Relaxed point defects in Ca2Nb2O7 (P21)

Each is one defect in a periodic cell, named by the atoms that it adds and removes. Nearby atoms may have rearranged, and its site needn't be the most stable one. Unless it was free, the lattice is the bulk crystal's, which may come from another functional.

Ag in place of one Ca atom (AgCa15Nb16O56, charge +3), loosely relaxed in HSE06:
88
Lattice="7.6773 -5.4834 -0.0001 7.6773 5.4834 -0.0001 -1.9418 0 13.2896" pbc="T T T"
O 10.728 1.298 0.787
Ca 0.935 -0.015 0.898
Ca 8.623 0.007 0.883
O 6.474 1.189 0.939
O 3.019 1.296 0.857
O 6.531 -4.287 1.009
O 6.897 3.897 1.25
O 6.977 -1.588 1.29
Ca 4.748 -0.398 1.319
Ca 12.406 -0.396 1.289
O 2.62 -1.46 1.458
O 10.26 -1.452 1.509
Nb 10.504 -3.044 2.322
Nb 6.723 2.401 2.303
Nb 10.517 2.422 2.26
Nb 6.739 -3.059 2.37
O 4.79 -2.683 2.634
O 8.627 1.872 2.602
O 4.776 2.791 2.641
O 8.631 -3.61 2.739
O 6.228 0.641 3.649
O 11.027 0.641 3.613
O 3.299 0.631 3.71
O 6.283 -4.832 3.753
O 2.688 -2.189 4.261
O 6.881 -2.157 4.323
O 10.379 -2.163 4.338
O 6.894 3.302 4.251
Ca 4.777 -3.23 4.967
Ca 4.779 2.256 4.962
Nb 2.913 -0.509 5.098
Nb 6.686 -0.382 5.09
Nb 10.568 -0.381 5.061
O 8.626 -0.009 5.14
Nb 6.663 4.976 5.123
Ca 8.632 -3.282 5.274
O 0.952 -0.196 5.302
Ca 8.634 2.309 5.388
O 4.806 -0.96 5.583
O 12.446 -0.958 5.578
O 6.373 -4.287 6.387
O 6.324 1.105 6.383
O 10.92 1.096 6.374
O 3.197 1.199 6.37
O 2.692 -1.643 6.985
O 6.881 3.853 6.985
O 7.186 -1.571 7.091
O 10.065 -1.578 7.086
O 8.622 -3.93 7.578
O 8.623 2.009 7.678
Ca 4.896 -0.549 7.927
Ca 12.339 -0.546 7.929
Nb 6.769 -3.411 8.048
Ag 8.638 -0.538 8.02
Nb 2.803 2.055 8.046
Nb 6.72 2.289 8.135
Nb 10.523 2.293 8.148
O 4.871 -2.915 8.268
Ca 0.949 -0.669 8.328
O 4.699 2.562 8.266
O 6.881 0.363 8.928
O 10.364 0.354 8.923
O 6.543 -5.02 9.014
O 3.014 0.434 8.971
O 7.9 -2.525 9.653
O 9.351 -2.529 9.664
O 2.456 -2.223 9.673
O 7.106 3.251 9.66
O 12.394 -0.863 10.516
O 4.856 -0.837 10.497
O 0.95 -0.15 10.684
O 8.635 0.181 10.898
Nb -1.023 -0.407 10.95
Nb 2.94 -0.376 10.961
Nb 6.728 -0.247 10.957
Nb 10.542 -0.228 10.995
O 3.127 1.263 11.691
O 10.91 1.324 11.784
O 6.487 -4.387 12.005
Ca 8.668 -3.173 11.972
O 6.394 1.165 12.041
Ca 8.694 2.409 11.957
O 6.906 -1.559 12.243
O 6.807 3.886 12.344
Ca 4.871 -2.738 12.433
O 10.382 -1.44 12.42
Ca 4.714 2.743 12.383
O 2.815 -1.46 12.477

Ag in place of one Ca atom (AgCa15Nb16O56, charge +2, atomic moments summing to 0.9 μB), loosely relaxed in HSE06:
88
Lattice="7.6773 -5.4834 -0.0001 7.6773 5.4834 -0.0001 -1.9418 0 13.2896" pbc="T T T"
O 3.024 1.345 0.827
O 10.717 1.33 0.798
Ca 0.939 0.015 0.894
Ca 8.616 0.026 0.884
O 6.5 -4.268 0.982
O 6.514 1.212 0.976
O 6.947 -1.574 1.286
Ca 4.752 -0.363 1.294
O 6.931 3.914 1.258
Ca 12.408 -0.373 1.363
O 2.616 -1.41 1.484
O 10.25 -1.412 1.568
Nb 10.495 -3.031 2.322
Nb 6.725 2.45 2.343
Nb 10.522 2.473 2.277
Nb 6.741 -3.049 2.36
O 4.792 -2.666 2.63
O 4.775 2.82 2.634
O 8.625 -3.632 2.664
O 8.637 1.908 2.652
O 3.348 0.638 3.643
O 11.033 0.635 3.605
O 6.226 0.638 3.651
O 13.899 0.63 3.67
O 2.719 -2.161 4.261
O 6.904 -2.177 4.314
O 10.357 -2.185 4.347
O 6.874 3.323 4.256
Ca 4.784 -3.222 4.986
Nb 10.572 -0.389 5.049
Ca 4.768 2.26 4.992
Nb 2.916 -0.406 5.082
Nb 6.681 -0.394 5.082
O 8.626 -0.02 5.117
Nb 6.659 5.079 5.11
O 0.95 -0.122 5.209
Ca 8.643 2.332 5.267
Ca 8.633 -3.207 5.477
O 4.8 -0.989 5.582
O 12.454 -0.988 5.578
O 6.403 -4.375 6.377
O 3.173 1.098 6.377
O 6.311 1.067 6.384
O 10.935 1.064 6.36
O 2.507 -1.748 6.949
O 7.062 3.748 6.946
O 7.199 -1.589 7.045
O 10.047 -1.59 7.048
O 8.627 1.852 7.578
O 8.625 -3.808 7.801
Ca 12.337 -0.46 7.846
Ca 4.887 -0.461 7.851
Ag 8.629 -0.549 8.01
O 4.815 -2.881 8.142
Nb 6.661 2.299 8.134
O 4.752 2.611 8.139
Nb 10.578 2.3 8.158
Nb 6.772 -3.306 8.276
Ca 0.958 -0.597 8.303
Nb 2.796 2.182 8.292
O 6.918 0.405 8.898
O 10.316 0.401 8.872
O 6.503 -5.042 9.001
O 3.062 0.448 8.997
O 2.402 -2.217 9.646
O 7.171 3.243 9.633
O 7.148 -2.319 9.758
O 10.111 -2.304 9.779
O 4.807 -0.876 10.527
O 12.453 -0.917 10.533
O 0.951 -0.052 10.634
O 8.637 -0.052 10.878
Nb 2.913 -0.401 10.987
Nb 6.715 -0.424 10.951
Nb 10.559 -0.404 10.978
Nb 6.673 5.046 10.956
O 10.896 1.248 11.625
O 3.117 1.192 11.808
Ca 8.666 -3.172 11.934
Ca 8.69 2.262 11.896
O 6.484 -4.424 12.017
O 6.426 1.09 11.957
O 6.877 3.843 12.326
Ca 4.808 -2.811 12.417
O 6.863 -1.6 12.364
Ca 4.765 2.68 12.406
O 2.748 -1.532 12.46
O 10.436 -1.466 12.507

Ag in place of one Ca atom (AgCa15Nb16O56, charge +1), loosely relaxed in HSE06:
88
Lattice="7.6773 -5.4834 -0.0001 7.6773 5.4834 -0.0001 -1.9418 0 13.2896" pbc="T T T"
O 3.033 1.346 0.823
O 10.719 1.341 0.798
Ca 0.939 0.018 0.884
Ca 8.616 0.026 0.867
O 6.489 -4.269 0.977
O 6.509 1.217 0.976
O 6.948 -1.578 1.286
Ca 4.754 -0.363 1.299
O 6.929 3.919 1.259
Ca 12.401 -0.376 1.351
O 2.612 -1.401 1.505
O 10.245 -1.415 1.572
Nb 10.496 -3.036 2.325
Nb 6.73 2.453 2.348
Nb 10.517 2.474 2.289
Nb 6.739 -3.056 2.361
O 8.625 -3.647 2.635
O 4.792 -2.658 2.635
O 8.635 1.902 2.628
O 4.775 2.828 2.637
O 3.348 0.642 3.648
O 6.223 0.638 3.631
O 11.038 0.634 3.583
O 13.905 0.637 3.675
O 2.708 -2.171 4.273
O 6.928 -2.176 4.301
O 10.338 -2.186 4.339
O 6.883 3.318 4.258
Ca 4.785 -3.217 4.997
Nb 10.564 -0.382 5.032
Ca 4.767 2.268 5.007
Nb 2.921 -0.41 5.098
Nb 6.692 -0.387 5.067
O 8.628 -0.001 5.106
Nb 6.658 5.078 5.129
O 0.952 -0.128 5.219
Ca 8.638 2.359 5.367
Ca 8.634 -3.202 5.519
O 12.435 -0.971 5.547
O 4.823 -0.979 5.55
O 10.911 1.069 6.34
O 6.408 -4.36 6.364
O 3.174 1.106 6.365
O 6.335 1.073 6.359
O 6.961 3.827 6.945
O 2.62 -1.667 6.953
O 7.199 -1.6 7.042
O 10.056 -1.608 7.039
O 8.623 1.909 7.631
O 8.629 -3.806 7.821
Ca 4.864 -0.492 7.847
Ca 12.361 -0.486 7.847
Ag 8.641 -0.579 8.016
O 4.804 -2.927 8.14
Nb 6.749 2.286 8.114
Nb 10.492 2.292 8.132
O 4.764 2.577 8.128
Nb 6.748 -3.303 8.282
Ca 0.959 -0.593 8.286
Nb 2.826 2.18 8.301
O 6.849 0.372 8.922
O 10.363 0.353 8.886
O 6.506 -5.047 9.008
O 3.071 0.44 9.008
O 2.395 -2.217 9.649
O 7.168 3.252 9.637
O 7.144 -2.327 9.771
O 10.123 -2.32 9.797
O 4.795 -0.914 10.571
O 12.459 -0.933 10.558
O 0.951 -0.052 10.637
Nb 6.707 -0.414 10.93
O 8.634 -0.024 10.883
Nb 6.675 5.035 10.948
Nb 2.907 -0.416 10.985
Nb 10.558 -0.393 10.957
O 10.908 1.25 11.622
O 3.117 1.178 11.813
Ca 8.665 -3.17 11.903
Ca 8.692 2.261 11.879
O 6.486 -4.43 12.015
O 6.409 1.092 11.953
O 6.885 3.84 12.332
Ca 4.819 -2.802 12.403
O 6.876 -1.594 12.354
Ca 4.751 2.686 12.399
O 2.731 -1.539 12.47
O 10.425 -1.463 12.496

Ag in place of one Ca atom (AgCa15Nb16O56, atomic moments summing to 0.9 μB), loosely relaxed in HSE06:
88
Lattice="7.6773 -5.4834 -0.0001 7.6773 5.4834 -0.0001 -1.9418 0 13.2896" pbc="T T T"
O 3.05 1.319 0.806
O 10.738 1.325 0.799
Ca 0.94 0.014 0.873
Ca 8.616 0.011 0.868
O 6.481 -4.285 0.965
O 6.484 1.192 0.969
O 6.932 3.891 1.25
O 6.938 -1.593 1.278
Ca 4.734 -0.385 1.342
Ca 12.404 -0.382 1.354
O 2.584 -1.429 1.533
O 10.259 -1.436 1.539
Nb 10.505 -3.052 2.304
Nb 6.733 2.418 2.343
Nb 10.505 2.439 2.3
Nb 6.737 -3.079 2.355
O 8.632 -3.662 2.583
O 4.788 -2.672 2.634
O 8.631 1.838 2.574
O 4.784 2.809 2.632
O 3.363 0.599 3.608
O 11.049 0.597 3.569
O 6.228 0.618 3.65
O 13.925 0.618 3.655
O 6.932 3.287 4.239
O 2.671 -2.23 4.278
O 6.943 -2.203 4.277
O 10.339 -2.225 4.282
Ca 4.787 -3.266 4.992
Nb 10.577 -0.43 5.023
Ca 4.773 2.241 5.016
Nb 2.916 -0.445 5.062
Nb 6.691 -0.426 5.091
O 8.635 -0.046 5.094
Nb 6.693 5.047 5.112
O 0.968 -0.091 5.169
Ca 8.649 -3.195 5.518
O 4.809 -1.029 5.505
O 12.464 -0.987 5.476
Ca 8.624 2.322 5.491
O 10.885 1.029 6.329
O 6.394 -4.411 6.364
O 3.217 1.007 6.36
O 6.352 1.049 6.371
O 2.529 -1.738 6.931
O 10.197 -1.742 6.907
O 7.024 3.799 6.906
O 7.133 -1.615 6.995
O 8.631 -3.774 7.812
Ca 4.795 -0.464 7.782
Ca 12.462 -0.442 7.763
O 8.595 1.765 7.785
Ag 8.797 -0.533 7.992
O 4.791 -2.868 8.107
O 4.76 2.682 8.084
Nb 6.761 -3.2 8.244
Nb 6.712 2.269 8.189
Nb 10.51 2.283 8.18
Ca 0.947 -0.558 8.285
Nb 2.842 2.245 8.28
O 10.638 0.41 8.923
O 6.49 -4.962 9.026
O 3.091 0.484 9.013
O 6.381 0.574 9.087
O 7.167 3.34 9.631
O 2.397 -2.179 9.658
O 7.129 -2.23 9.742
O 10.121 -2.276 9.785
O 0.95 0.019 10.641
O 4.769 -0.961 10.721
O 12.457 -0.921 10.664
O 8.613 0.036 10.7
Nb -1.004 -0.378 10.939
Nb 6.689 -0.357 10.936
Nb 2.91 -0.366 10.997
Nb 10.559 -0.35 10.95
O 10.854 1.277 11.676
O 3.136 1.238 11.794
Ca 8.667 -3.142 11.896
Ca 8.675 2.312 11.906
O 6.48 -4.373 12.022
O 6.459 1.124 12.021
O 6.905 -1.557 12.349
O 6.912 3.9 12.325
Ca 4.803 -2.754 12.404
Ca 4.769 2.727 12.395
O 2.665 -1.483 12.487
O 10.362 -1.432 12.477

Ag in place of one Ca atom (AgCa15Nb16O56, charge -1), loosely relaxed in HSE06:
88
Lattice="7.6773 -5.4834 -0.0001 7.6773 5.4834 -0.0001 -1.9418 0 13.2896" pbc="T T T"
O 3.06 1.299 0.803
O 10.736 1.297 0.814
Ca 0.948 -0.002 0.869
Ca 8.618 -0.005 0.859
O 6.483 -4.314 0.958
O 6.475 1.168 0.966
O 6.932 -1.617 1.254
O 6.948 3.863 1.263
Ca 4.721 -0.405 1.352
Ca 12.407 -0.402 1.355
O 2.575 -1.463 1.548
O 10.259 -1.459 1.534
Nb 6.73 -3.099 2.343
Nb 10.503 -3.073 2.308
Nb 10.499 2.405 2.322
Nb 6.732 2.381 2.35
O 8.628 -3.684 2.553
O 4.784 -2.695 2.633
O 8.626 1.789 2.559
O 4.784 2.793 2.633
O 3.342 0.584 3.602
O 11.036 0.582 3.612
O 13.915 0.595 3.639
O 6.221 0.596 3.653
O 6.951 -2.221 4.228
O 6.951 3.249 4.242
O 2.647 -2.257 4.279
O 10.321 -2.243 4.266
Ca 4.782 -3.278 5.019
Ca 4.765 2.202 5.014
Nb 2.893 -0.466 5.07
Nb 6.688 -0.462 5.103
Nb 10.568 -0.465 5.074
O 8.629 -0.077 5.102
Nb 6.685 5.02 5.094
O 0.951 -0.079 5.151
Ca 8.636 -3.193 5.521
O 4.788 -1.024 5.455
O 12.473 -1.028 5.452
Ca 8.636 2.292 5.542
O 3.215 0.991 6.348
O 6.358 -4.484 6.368
O 6.363 1.019 6.379
O 10.889 1.008 6.361
O 6.99 -1.755 6.861
O 10.272 -1.753 6.885
O 2.529 -1.721 6.916
O 7.048 3.767 6.899
Ca 12.472 -0.45 7.749
O 8.625 -3.759 7.799
Ca 4.742 -0.444 7.757
O 8.623 1.764 7.835
O 4.788 -2.807 8.083
Ag 8.632 -0.571 8.135
O 4.781 2.676 8.098
Nb 6.73 -3.171 8.211
Nb 2.823 2.319 8.245
Nb 6.72 2.27 8.202
Nb 10.517 2.259 8.227
Ca 0.967 -0.539 8.276
O 6.474 -4.954 9.029
O 3.084 0.526 9.013
O 6.342 0.581 9.099
O 10.897 0.563 9.071
O 7.172 3.355 9.633
O 7.105 -2.206 9.725
O 2.404 -2.145 9.672
O 10.13 -2.209 9.77
O 0.955 0.056 10.644
O 8.635 0.073 10.691
O 4.779 -0.942 10.75
O 4.798 4.544 10.752
Nb -0.996 -0.35 10.932
Nb 6.705 -0.342 10.924
Nb 2.921 -0.328 10.978
Nb 10.581 -0.316 10.972
O 3.151 1.275 11.78
O 10.831 1.285 11.779
Ca 8.687 -3.129 11.896
Ca 8.69 2.34 11.93
O 6.483 -4.353 12.028
O 6.474 1.133 12.025
O 6.929 -1.545 12.338
O 6.952 3.924 12.323
Ca 4.805 -2.735 12.392
Ca 4.79 2.746 12.397
O 2.659 -1.445 12.48
O 10.366 -1.431 12.487

Ag in place of one Ca atom (AgCa15Nb16O56, charge -2, atomic moments summing to 0.9 μB), loosely relaxed in HSE06:
88
Lattice="7.6773 -5.4834 -0.0001 7.6773 5.4834 -0.0001 -1.9418 0 13.2896" pbc="T T T"
O 3.078 1.294 0.805
O 10.73 1.29 0.81
Ca 0.943 0.006 0.858
Ca 8.618 -0.011 0.864
O 6.484 -4.322 0.965
O 6.473 1.162 0.955
O 6.934 -1.61 1.263
O 6.958 3.853 1.251
Ca 4.711 -0.401 1.365
Ca 12.422 -0.396 1.361
O 2.562 -1.463 1.536
O 10.261 -1.449 1.543
Nb 10.505 -3.067 2.32
Nb 6.733 2.372 2.35
Nb 10.497 2.408 2.32
Nb 6.737 -3.09 2.368
O 8.64 -3.694 2.526
O 8.625 1.768 2.549
O 4.767 -2.689 2.608
O 4.798 2.807 2.616
O 3.347 0.576 3.592
O 11.043 0.601 3.615
O 13.909 0.58 3.625
O 6.221 0.634 3.65
O 6.936 -2.292 4.205
O 6.973 3.266 4.229
O 2.608 -2.254 4.264
O 10.361 -2.276 4.25
Ca 4.786 -3.264 4.997
O 8.672 -0.139 5.041
Ca 4.774 2.207 5.008
Nb 2.901 -0.466 5.074
Nb 6.684 -0.455 5.096
Nb 10.559 -0.455 5.07
Nb 6.69 5.028 5.099
O 0.948 -0.051 5.172
Ca 8.641 -3.169 5.505
O 4.741 -1.031 5.471
O 12.489 -1.029 5.465
Ca 8.622 2.259 5.532
O 6.346 -4.455 6.365
O 3.21 1.024 6.353
O 10.898 1.047 6.375
O 6.362 1.105 6.426
O 2.52 -1.707 6.913
O 6.99 -1.734 6.853
O 10.265 -1.74 6.872
O 7.047 3.8 6.897
Ca 4.75 -0.418 7.735
Ca 12.475 -0.432 7.742
O 8.617 -3.75 7.795
O 8.627 1.79 7.846
O 4.795 -2.776 8.098
Ag 8.627 -0.531 8.116
O 4.762 2.714 8.13
Nb 6.736 -3.157 8.2
Nb 2.821 2.327 8.234
Nb 6.702 2.264 8.161
Nb 10.527 2.267 8.205
Ca 0.963 -0.545 8.266
O 6.464 -4.937 9.033
O 3.088 0.531 9.008
O 6.34 0.592 9.115
O 10.888 0.565 9.069
O 7.163 3.378 9.611
O 7.118 -2.179 9.708
O 2.418 -2.129 9.664
O 10.111 -2.19 9.754
O 0.957 0.055 10.639
O 8.632 0.082 10.702
O 4.783 -0.955 10.761
O 4.792 4.54 10.755
Nb -0.991 -0.373 10.913
Nb 6.708 -0.349 10.922
Nb 2.921 -0.345 10.966
Nb 10.576 -0.322 10.962
O 3.157 1.268 11.762
O 10.83 1.277 11.78
Ca 8.691 -3.15 11.911
Ca 8.688 2.327 11.937
O 6.488 -4.364 12.016
O 6.472 1.123 12.037
O 6.936 -1.56 12.336
O 6.954 3.907 12.314
Ca 4.805 -2.754 12.421
Ca 4.79 2.737 12.404
O 2.656 -1.448 12.481
O 10.361 -1.438 12.483

Ag in place of one Ca atom (AgCa15Nb16O56, charge -3, atomic moments summing to 1.8 μB), loosely relaxed in HSE06:
88
Lattice="7.6773 -5.4834 -0.0001 7.6773 5.4834 -0.0001 -1.9418 0 13.2896" pbc="T T T"
Ca 0.947 -0.011 0.847
O 3.089 1.274 0.8
O 10.729 1.267 0.811
Ca 8.614 -0.033 0.87
O 6.489 -4.346 0.959
O 6.461 1.142 0.968
O 6.965 3.839 1.246
O 6.93 -1.632 1.272
Ca 12.421 -0.424 1.307
Ca 4.711 -0.423 1.384
O 2.561 -1.482 1.527
O 10.26 -1.483 1.532
Nb 10.511 -3.099 2.321
Nb 10.498 2.392 2.324
Nb 6.735 -3.122 2.375
Nb 6.732 2.359 2.354
O 8.643 -3.712 2.508
O 8.623 1.759 2.539
O 4.767 -2.688 2.598
O 4.8 2.801 2.605
O 3.352 0.581 3.603
O 11.043 0.605 3.613
O 13.896 0.591 3.633
O 6.23 0.632 3.666
O 2.603 -2.259 4.247
O 6.951 -2.286 4.198
O 10.354 -2.256 4.245
O 6.97 3.268 4.222
Ca 4.789 -3.281 4.989
Ca 4.763 2.204 5.003
Nb 2.886 -0.481 5.108
Nb 6.682 -0.471 5.116
Nb 10.56 -0.451 5.079
O 8.676 -0.104 5.058
O 0.936 -0.023 5.121
Nb 6.694 5.029 5.121
Ca 8.652 -3.162 5.521
O 4.75 -1.036 5.464
O 12.478 -1.026 5.47
Ca 8.615 2.27 5.525
O 6.349 -4.437 6.364
O 3.208 1.039 6.353
O 6.345 1.114 6.429
O 10.9 1.051 6.377
O 7.011 -1.707 6.842
O 10.254 -1.733 6.869
O 2.5 -1.646 6.866
O 7.038 3.834 6.885
O 8.627 -3.764 7.785
Ca 4.731 -0.451 7.753
Ca 12.487 -0.419 7.763
O 8.592 1.786 7.836
O 4.832 -2.821 8.124
O 4.754 2.722 8.124
Nb 6.736 -3.141 8.212
Ag 8.645 -0.54 8.151
Nb 6.717 2.243 8.151
Nb 2.829 2.325 8.234
Nb 10.52 2.283 8.197
Ca 0.959 -0.539 8.289
O 3.092 0.531 9.018
O 6.493 -4.94 9.052
O 10.865 0.499 9.097
O 6.307 0.586 9.142
O 7.154 3.38 9.602
O 7.132 -2.163 9.726
O 2.412 -2.118 9.669
O 10.104 -2.21 9.768
O 0.968 0.056 10.66
O 4.775 -0.972 10.782
O 8.616 0.096 10.759
O 4.81 4.529 10.78
Nb -0.987 -0.379 10.915
Nb 6.703 -0.343 10.932
Nb 10.588 -0.299 10.926
Nb 2.919 -0.358 10.982
O 3.168 1.258 11.767
O 10.837 1.284 11.785
Ca 8.711 -3.124 11.914
O 6.491 -4.373 12.026
Ca 8.69 2.315 11.958
O 6.452 1.12 12.058
O 6.919 -1.569 12.349
O 6.972 3.896 12.318
Ca 4.816 -2.761 12.425
Ca 4.777 2.745 12.403
O 2.652 -1.458 12.501
O 10.374 -1.456 12.472
